Relaxed structures: P63/mmc Zr(10-11) on Pm-3m HoRh(110)

5 cells of Zr(10-11) on 6 of HoRh(110), with [1-543] along [2-21]; the film is strained by +2.2% and −0.2% in the plane and −0.9% along its normal. The learned potential PET-MAD placed the film on the substrate, for up to three pairs of terminations. DFT then relaxed up to 6 Å on each side of the interface, with the rest of the substrate held and the rest of the film rigid, and the same atoms of each slab alone.

The interface (Ho30Rh30Zr50), relaxed in r2SCAN+rVV10:
110
Lattice="3.3742 9.5438 0 -10.1227 0 0 0 0 35.84" pbc="T T F"
Ho -6.747 4.771 6.807
Ho -3.373 4.771 6.807
Ho 0.002 4.771 6.807
Ho -6.747 9.543 6.807
Ho -3.373 9.543 6.807
Ho 0.002 9.543 6.807
Rh -8.433 2.378 7.073
Rh -5.059 2.378 7.073
Rh -1.685 2.378 7.073
Rh -5.059 7.15 7.073
Rh -1.685 7.15 7.073
Rh 1.69 7.15 7.073
Rh -8.435 4.769 9.211
Rh -5.061 4.769 9.211
Rh -1.687 4.769 9.211
Rh -5.061 9.541 9.211
Rh -1.687 9.541 9.211
Rh 1.688 9.541 9.211
Ho -6.746 2.384 9.297
Ho -3.372 2.384 9.297
Ho 0.003 2.384 9.297
Ho -6.746 7.155 9.297
Ho -3.372 7.155 9.297
Ho 0.002 7.155 9.297
Ho -6.748 0 11.712
Ho -3.374 0 11.712
Ho 0 0 11.712
Rh -8.436 2.386 11.712
Rh -5.061 2.386 11.712
Rh -1.687 2.386 11.712
Ho -6.748 4.772 11.712
Ho -3.374 4.772 11.712
Ho 0 4.772 11.712
Rh -5.061 7.158 11.712
Rh -1.687 7.158 11.712
Rh 1.687 7.158 11.712
Rh -1.749 0.001 14.027
Ho -3.383 2.365 14.041
Ho -6.732 7.164 14.007
Rh -8.45 0.019 14.072
Rh -5.121 0.013 14.066
Ho -0.025 2.387 14.145
Rh -5.059 4.772 14.094
Rh -1.671 4.768 14.075
Rh 1.684 4.776 14.112
Ho -3.37 7.145 14.057
Ho -6.747 2.453 14.168
Ho 0.037 7.149 14.165
Rh -1.826 7.125 16.35
Ho 3.111 9.379 16.344
Ho -3.26 4.569 16.361
Ho -6.987 0.011 16.463
Ho -3.701 0.119 16.46
Ho -6.716 5.182 16.516
Rh -4.918 7.156 16.499
Rh -8.332 2.465 16.57
Ho 0.042 4.673 16.566
Rh -5.293 2.542 16.79
Rh 1.121 7.309 17.189
Rh -1.713 2.107 17.767
Zr -9.504 1.643 18.827
Zr -1.33 7.249 18.842
Zr -6.885 3.282 18.945
Zr -4.167 5.483 19.007
Zr -5.835 7.899 19.032
Zr -3.937 2.249 19.142
Zr 1.457 9.134 19.097
Zr 1.492 5.9 19.417
Zr -6.526 0.256 19.515
Zr -1.293 4.14 19.529
Zr -1.546 1.655 21.33
Zr -6.215 5.44 21.315
Zr -0.759 9.293 21.325
Zr 1.231 3.492 21.398
Zr -3.541 7.327 21.352
Zr -8.787 0.324 21.713
Zr -5.98 2.289 21.795
Zr -3.4 4.192 21.797
Zr -0.605 6.132 21.797
Zr 2.089 8.022 21.835
Zr -3.63 1.758 23.776
Zr -0.93 3.667 23.776
Zr 1.769 5.576 23.776
Zr -5.654 7.484 23.776
Zr -2.955 9.393 23.776
Zr -0.735 0.529 24.224
Zr -8.159 2.438 24.224
Zr -5.459 4.346 24.224
Zr -2.76 6.255 24.224
Zr -0.06 8.164 24.224
Zr -5.729 1.858 26.18
Zr -3.029 3.766 26.18
Zr -0.33 5.675 26.18
Zr 2.369 7.584 26.18
Zr -5.054 9.493 26.18
Zr -2.842 0.656 26.718
Zr -0.142 2.565 26.718
Zr -7.565 4.474 26.718
Zr -4.866 6.382 26.718
Zr -2.167 8.291 26.718
Zr -7.745 1.837 28.516
Zr -5.046 3.746 28.516
Zr -2.347 5.655 28.516
Zr 0.353 7.563 28.516
Zr 3.052 9.472 28.516
Zr -4.905 0.692 28.963
Zr -2.205 2.601 28.963
Zr 0.494 4.51 28.963
Zr -6.929 6.418 28.963
Zr -4.23 8.327 28.963

The strained slab of P63/mmc Zr(10-11) alone (Zr50), relaxed in r2SCAN+rVV10:
50
Lattice="3.3742 9.5438 0 -10.1227 0 0 0 0 23.04" pbc="T T F"
Zr -9.569 1.519 6.527
Zr -6.869 3.427 6.527
Zr -4.17 5.336 6.527
Zr -1.47 7.245 6.527
Zr 1.229 9.154 6.526
Zr -6.712 0.337 7
Zr -4.014 2.245 7.001
Zr -1.315 4.154 7.001
Zr 1.386 6.063 7.001
Zr -6.039 7.972 7.001
Zr -1.508 1.57 8.816
Zr 1.191 3.479 8.816
Zr -6.232 5.388 8.816
Zr -3.533 7.296 8.816
Zr -0.834 9.206 8.816
Zr -8.756 0.364 9.314
Zr -6.057 2.272 9.314
Zr -3.357 4.181 9.314
Zr -0.658 6.09 9.314
Zr 2.041 7.999 9.314
Zr -3.655 1.739 11.297
Zr -0.956 3.647 11.297
Zr 1.744 5.556 11.297
Zr -5.679 7.465 11.297
Zr -2.98 9.374 11.297
Zr -0.761 0.509 11.745
Zr -8.184 2.418 11.745
Zr -5.485 4.327 11.745
Zr -2.785 6.236 11.745
Zr -0.086 8.144 11.745
Zr -5.754 1.838 13.702
Zr -3.055 3.747 13.702
Zr -0.355 5.656 13.702
Zr 2.344 7.564 13.702
Zr -5.079 9.473 13.702
Zr -2.867 0.637 14.239
Zr -0.168 2.545 14.239
Zr -7.591 4.454 14.239
Zr -4.891 6.363 14.239
Zr -2.192 8.272 14.239
Zr -7.771 1.818 16.038
Zr -5.072 3.726 16.038
Zr -2.372 5.635 16.038
Zr 0.327 7.544 16.038
Zr 3.027 9.453 16.038
Zr -4.93 0.672 16.485
Zr -2.231 2.581 16.485
Zr 0.469 4.49 16.485
Zr -6.955 6.399 16.485
Zr -4.255 8.307 16.485
